Relaxed structures from a DFT study of interstitial N in SiO2 (P3221)

They can include metastable forms, forms that only their symmetry keeps from distorting, and reference structures, such as a clean host or a free molecule. Many lattices were held, and may come from another functional. Learned potentials proposed many of the starting structures, and made any amorphous part.

A supercell with the defect (1 N, 48 O and 24 Si atoms, charge -1), relaxed in HSE06:
73
Lattice="0 -8.5203 -5.416 0 8.5203 -5.416 9.8384 0 -5.416" pbc="T T T"
O 8.14 0.706 -13.924
O 6.374 -1.102 -13.274
O 8.84 3.114 -13.276
Si 7.279 0.1 -12.699
Si 9.761 4.251 -12.618
Si 9.444 -4.332 -12.346
O 8.839 -2.801 -12.134
O 6.29 1.207 -12.063
O 8.808 5.368 -11.961
O 8.235 -0.404 -11.502
O 3.186 -0.689 -11.399
O 5.706 3.649 -11.408
O 8.371 -4.67 -10.896
Si 8.685 -1.832 -10.878
Si 3.622 -2.103 -10.76
Si 6.254 2.25 -10.831
Si 8.652 6.489 -10.811
N 7.87 -5.919 -10.414
O 2.894 2.449 -10.284
O 7.72 2.463 -10.219
O 5.07 -1.874 -10.106
O 7.622 -2.266 -9.749
O 5.287 1.706 -9.652
O 7.581 5.967 -9.73
O 2.602 -2.638 -9.642
O 0.47 1.811 -9.608
Si 8.795 -6.454 -9.097
Si 3.808 1.96 -9.057
Si 6.204 -2.236 -9.026
Si 8.695 1.992 -9.014
Si 6.196 6.294 -8.998
Si 1.166 -2.398 -8.903
O 3.235 0.606 -8.403
O 8.166 0.591 -8.398
O 0.602 -3.733 -8.264
O 5.866 -3.651 -8.327
O 5.637 4.947 -8.326
O 3.938 -5.363 -7.911
O 6.235 -1.117 -7.866
O 3.821 3.11 -7.927
O 8.667 3.079 -7.856
O 1.389 -1.194 -7.828
Si 4.859 -4.247 -7.215
Si 2.305 -0.024 -7.239
Si 7.217 -0.006 -7.237
Si 4.698 4.256 -7.217
O 1.393 -7.403 -6.566
O 3.934 -3.079 -6.609
O 1.388 1.118 -6.566
O 6.249 1.115 -6.608
O 3.717 5.342 -6.549
O 0.945 -4.873 -6.114
O 8.139 -0.668 -6.087
O 3.266 -0.604 -6.078
O 0.871 3.618 -6.056
O 5.607 3.613 -6.066
Si 6.266 2.271 -5.471
Si 1.393 -6.239 -5.439
Si 3.769 -1.986 -5.437
Si 1.342 2.226 -5.39
O 0.27 -1.673 -4.719
O 5.165 -1.695 -4.699
O 2.811 2.398 -4.747
O 0.209 6.744 -4.654
O 2.721 -2.524 -4.338
O 5.32 1.744 -4.253
O 0.321 1.756 -4.236
Si 1.305 -2.233 -3.63
Si 3.864 1.979 -3.594
O 0.827 -3.604 -2.941
O 3.377 0.63 -2.853
O 1.45 -1.114 -2.485
Si 2.358 -0.004 -1.768

A supercell with the defect (1 N, 48 O and 24 Si atoms, charge -1), relaxed in PBEsol:
73
Lattice="0 -8.5203 -5.416 0 8.5203 -5.416 9.8384 0 -5.416" pbc="T T T"
O 8.143 0.672 -13.951
O 6.354 -1.118 -13.246
O 8.807 3.092 -13.247
Si 7.274 0.101 -12.699
Si 9.742 4.252 -12.619
Si 9.435 -4.327 -12.346
O 8.821 -2.78 -12.159
O 6.275 1.233 -12.09
O 8.781 5.398 -11.999
O 8.234 -0.375 -11.478
O 3.173 -0.656 -11.365
O 5.703 3.684 -11.382
O 8.364 -4.641 -10.892
Si 8.698 -1.822 -10.873
Si 3.627 -2.092 -10.759
Si 6.267 2.265 -10.833
Si 8.662 6.507 -10.816
N 7.882 -5.917 -10.427
O 2.929 2.451 -10.312
O 7.755 2.482 -10.246
O 5.107 -1.867 -10.145
O 7.664 -2.263 -9.703
O 7.625 5.955 -9.698
O 2.637 -2.654 -9.61
O 5.323 1.697 -9.63
O 0.498 1.821 -9.583
Si 8.8 -6.463 -9.096
Si 3.82 1.945 -9.058
Si 6.21 -2.248 -9.025
Si 8.701 1.974 -9.016
Si 6.211 6.284 -8.997
Si 1.17 -2.408 -8.908
O 5.855 -3.686 -8.356
O 3.239 0.569 -8.428
O 8.146 0.557 -8.429
O 5.634 4.917 -8.352
O 0.579 -3.757 -8.294
O 3.909 -5.391 -7.877
O 3.8 3.086 -7.902
O 1.364 -1.209 -7.805
O 6.198 -1.14 -7.836
O 8.652 3.045 -7.828
Si 4.843 -4.249 -7.214
Si 2.295 -0.023 -7.24
Si 7.191 -0.003 -7.238
Si 4.683 4.258 -7.217
O 1.361 -7.38 -6.589
O 3.906 -3.06 -6.634
O 1.368 1.146 -6.601
O 6.21 1.14 -6.637
O 3.686 5.367 -6.58
O 0.963 -4.83 -6.103
O 8.122 -0.631 -6.059
O 3.256 -0.573 -6.047
O 5.595 3.649 -6.031
O 0.853 3.651 -6.024
Si 6.262 2.281 -5.47
Si 1.403 -6.22 -5.441
Si 3.781 -1.973 -5.434
Si 1.343 2.236 -5.392
O 0.315 -1.665 -4.751
O 2.834 2.413 -4.769
O 5.21 -1.683 -4.733
O 0.251 6.759 -4.693
O 2.766 -2.531 -4.297
O 0.349 1.727 -4.215
O 5.338 1.726 -4.231
Si 1.316 -2.25 -3.626
Si 3.863 1.963 -3.591
O 0.822 -3.645 -2.972
O 3.359 0.591 -2.879
O 1.415 -1.145 -2.444
Si 2.334 -0.006 -1.762

A supercell with the defect (1 N, 48 O and 24 Si atoms, charge -1), relaxed in RPBE:
73
Lattice="0 -8.5203 -5.416 0 8.5203 -5.416 9.8384 0 -5.416" pbc="T T T"
O 8.154 0.636 -13.943
O 6.332 -1.135 -13.225
O 8.777 3.081 -13.239
Si 7.261 0.09 -12.688
Si 9.718 4.252 -12.626
Si 9.442 -4.324 -12.349
O 8.818 -2.775 -12.156
O 6.257 1.235 -12.097
O 8.754 5.412 -12.02
O 8.222 -0.368 -11.453
O 3.187 -0.627 -11.359
O 5.703 3.702 -11.383
O 8.369 -4.652 -10.876
Si 8.71 -1.818 -10.862
Si 3.652 -2.073 -10.769
Si 6.269 2.276 -10.838
Si 8.671 6.518 -10.821
N 7.878 -5.954 -10.429
O 2.938 2.447 -10.318
O 7.769 2.495 -10.266
O 5.149 -1.845 -10.177
O 7.699 -2.276 -9.669
O 7.652 5.958 -9.681
O 2.677 -2.647 -9.604
O 5.338 1.7 -9.62
O 0.504 1.812 -9.571
Si 8.795 -6.484 -9.088
Si 3.826 1.941 -9.055
Si 6.222 -2.252 -9.027
Si 8.702 1.979 -9.022
Si 6.221 6.273 -8.995
Si 1.191 -2.405 -8.921
O 5.838 -3.699 -8.378
O 3.258 0.553 -8.426
O 8.143 0.558 -8.433
O 5.652 4.888 -8.366
O 0.597 -3.759 -8.31
O 3.883 -5.4 -7.864
O 3.781 3.086 -7.894
O 1.357 -1.205 -7.807
O 6.191 -1.151 -7.825
O 8.64 3.061 -7.838
Si 4.826 -4.247 -7.219
Si 2.294 -0.02 -7.236
Si 7.183 0.001 -7.236
Si 4.682 4.259 -7.22
O 1.335 -7.38 -6.593
O 3.884 -3.053 -6.642
O 6.182 1.144 -6.649
O 1.357 1.159 -6.615
O 3.689 5.391 -6.603
O 0.978 -4.817 -6.099
O 3.247 -0.561 -6.024
O 8.125 -0.606 -6.046
O 0.836 3.67 -6.018
O 5.584 3.659 -6.013
Si 6.249 2.277 -5.467
Si 1.403 -6.219 -5.437
Si 3.783 -1.972 -5.426
Si 1.339 2.249 -5.397
O 0.343 -1.648 -4.762
O 2.839 2.439 -4.787
O 5.228 -1.686 -4.744
O 0.281 6.763 -4.725
O 2.786 -2.542 -4.27
O 0.36 1.722 -4.206
O 5.333 1.712 -4.221
Si 1.32 -2.259 -3.62
Si 3.847 1.962 -3.594
O 0.807 -3.667 -2.993
O 3.329 0.577 -2.904
O 1.393 -1.169 -2.413
Si 2.318 -0.008 -1.76

A supercell with the defect (1 N, 48 O and 24 Si atoms, charge -1), relaxed in r2SCAN:
73
Lattice="0 -8.5203 -5.416 0 8.5203 -5.416 9.8384 0 -5.416" pbc="T T T"
O 8.148 0.679 -13.934
O 6.368 -1.118 -13.258
O 8.816 3.102 -13.269
Si 7.276 0.098 -12.698
Si 9.742 4.252 -12.626
Si 9.438 -4.327 -12.346
O 8.831 -2.789 -12.136
O 6.285 1.223 -12.082
O 8.792 5.391 -11.99
O 8.23 -0.387 -11.484
O 3.185 -0.667 -11.379
O 5.702 3.667 -11.393
O 8.368 -4.656 -10.889
Si 8.698 -1.82 -10.869
Si 3.63 -2.094 -10.761
Si 6.259 2.257 -10.835
Si 8.659 6.501 -10.817
N 7.873 -5.941 -10.423
O 2.914 2.449 -10.295
O 7.736 2.468 -10.232
O 5.099 -1.877 -10.133
O 7.652 -2.262 -9.717
O 7.613 5.959 -9.711
O 2.627 -2.64 -9.625
O 5.304 1.696 -9.646
O 0.485 1.82 -9.598
Si 8.797 -6.467 -9.098
Si 3.815 1.945 -9.056
Si 6.211 -2.246 -9.026
Si 8.696 1.982 -9.013
Si 6.21 6.283 -8.999
Si 1.171 -2.401 -8.908
O 3.233 0.583 -8.416
O 8.15 0.575 -8.41
O 0.586 -3.74 -8.283
O 5.855 -3.671 -8.342
O 5.634 4.927 -8.345
O 3.922 -5.381 -7.888
O 6.213 -1.133 -7.852
O 3.816 3.089 -7.91
O 1.374 -1.203 -7.814
O 8.659 3.063 -7.842
Si 4.847 -4.247 -7.211
Si 2.296 -0.023 -7.236
Si 7.194 -0.004 -7.237
Si 4.69 4.257 -7.218
O 1.382 -7.388 -6.579
O 3.92 -3.066 -6.62
O 1.378 1.137 -6.582
O 6.218 1.133 -6.63
O 3.703 5.359 -6.57
O 0.953 -4.85 -6.11
O 3.257 -0.587 -6.058
O 8.117 -0.647 -6.068
O 0.849 3.637 -6.043
O 5.601 3.637 -6.046
Si 6.259 2.278 -5.475
Si 1.403 -6.226 -5.441
Si 3.781 -1.976 -5.433
Si 1.339 2.238 -5.391
O 2.819 2.413 -4.756
O 0.302 -1.664 -4.734
O 5.198 -1.692 -4.721
O 0.236 6.75 -4.682
O 2.753 -2.521 -4.309
O 0.334 1.745 -4.224
O 5.324 1.739 -4.246
Si 1.316 -2.242 -3.625
Si 3.86 1.973 -3.593
O 0.82 -3.627 -2.964
O 3.363 0.609 -2.872
O 1.437 -1.137 -2.453
Si 2.349 -0.005 -1.763
